Relaxed crystal structures

CoCuGa2 (P4/mmm), relaxed in r2SCAN:
{"group": "P4/mmm", "cell": {"a": 2.962, "c": 5.665}, "sites": [["Co", "1a", 0, 0, 0], ["Cu", "1b", 0, 0, 0.5], ["Ga", "2h", 0.5, 0.5, 0.2369]]}

CoCuGa2Ge (P3m1), relaxed in r2SCAN:
{"group": "P3m1", "cell": {"a": 4.049, "c": 4.963}, "sites": [["Co", "1b", "1/3", "2/3", 0.14], ["Cu", "1c", "2/3", "1/3", 0.8595], ["Ge", "1a", 0, 0, 0.0712], ["Ga", "1b", "1/3", "2/3", 0.6386], ["Ga", "1c", "2/3", "1/3", 0.373]]}

CoCuGa2Ge (P3m1), relaxed in r2SCAN:
{"group": "P3m1", "cell": {"a": 4.127, "c": 4.789}, "sites": [["Co", "1b", "1/3", "2/3", 0.14], ["Cu", "1c", "2/3", "1/3", 0.8614], ["Ga", "1a", 0, 0, 0.071], ["Ge", "1b", "1/3", "2/3", 0.6416], ["Ga", "1c", "2/3", "1/3", 0.3631]]}

Cu2NiGe (Pmmn), relaxed in LDA:
{"group": "Pmmn", "origin": 2, "cell": {"a": 4.927, "b": 4.047, "c": 4.547}, "sites": [["Ge", "2a", 0.25, 0.25, 0.3434], ["Ni", "2b", 0.25, 0.75, 0.6403], ["Cu", "4f", -0.0009, 0.25, 0.85]]}

Ni2Cu4Sn5 (C2/c), relaxed in r2SCAN:
{"group": "C2/c", "cell": {"a": 10.931, "b": 7.195, "c": 9.693, "beta": 99.6}, "sites": [["Cu", "8f", 0.1013, 0.485, 0.2052], ["Cu", "8f", 0.3017, 0.5022, 0.6054], ["Ni", "4a", 0, 0, 0], ["Ni", "4e", 0, 0.1654, 0.25], ["Sn", "8f", 0.3966, 0.1718, 0.5304], ["Sn", "8f", 0.2963, 0.6575, 0.3577], ["Sn", "4e", 0, 0.8143, 0.25]]}

Ni2Cu4Sn5 (C2/c), relaxed in LDA:
{"group": "C2/c", "cell": {"a": 10.757, "b": 7.063, "c": 9.557, "beta": 99.68}, "sites": [["Cu", "8f", 0.1015, 0.4838, 0.2054], ["Cu", "8f", 0.3021, 0.5022, 0.6063], ["Ni", "4a", 0, 0, 0], ["Ni", "4e", 0, 0.1651, 0.25], ["Sn", "8f", 0.3966, 0.1707, 0.53], ["Sn", "8f", 0.2962, 0.6564, 0.3581], ["Sn", "4e", 0, 0.8129, 0.25]]}

NiCu2Sn3 (P63/mmc), relaxed in LDA:
{"group": "P6_3/mmc", "cell": {"a": 3.989, "c": 14.894}, "sites": [["Ni", "2a", 0, 0, 0], ["Cu", "4e", 0, 0, 0.166], ["Sn", "2c", "1/3", "2/3", 0.25], ["Sn", "4f", "1/3", "2/3", 0.5779]]}

NiCu2Sn3 (P63/mmc), relaxed in r2SCAN:
{"group": "P6_3/mmc", "cell": {"a": 4.05, "c": 15.169}, "sites": [["Ni", "2a", 0, 0, 0], ["Cu", "4e", 0, 0, 0.1658], ["Sn", "2c", "1/3", "2/3", 0.25], ["Sn", "4f", "1/3", "2/3", 0.5774]]}

NiCu2Sn3 (R-3c), relaxed in r2SCAN:
{"group": "R-3c", "cell": {"a": 7.02, "c": 15.136}, "sites": [["Ni", "6b", 0, 0, 0], ["Cu", "12c", 0, 0, 0.1687], ["Sn", "18e", 0.3423, 0, 0.25]]}

NiCu2Sn3 (Cmmm), relaxed in r2SCAN:
{"group": "Cmmm", "cell": {"a": 5.237, "b": 9.468, "c": 4.415}, "sites": [["Sn", "2a", 0, 0, 0], ["Ni", "2b", 0.5, 0, 0], ["Cu", "4e", 0.25, 0.25, 0], ["Sn", "4j", 0, 0.3405, 0.5]]}

NiCu2Sn3 (P63/mcm), relaxed in r2SCAN:
{"group": "P6_3/mcm", "cell": {"a": 7.031, "c": 5.05}, "sites": [["Ni", "2b", 0, 0, 0], ["Cu", "4d", "1/3", "2/3", 0], ["Sn", "6g", 0.3207, 0, 0.25]]}
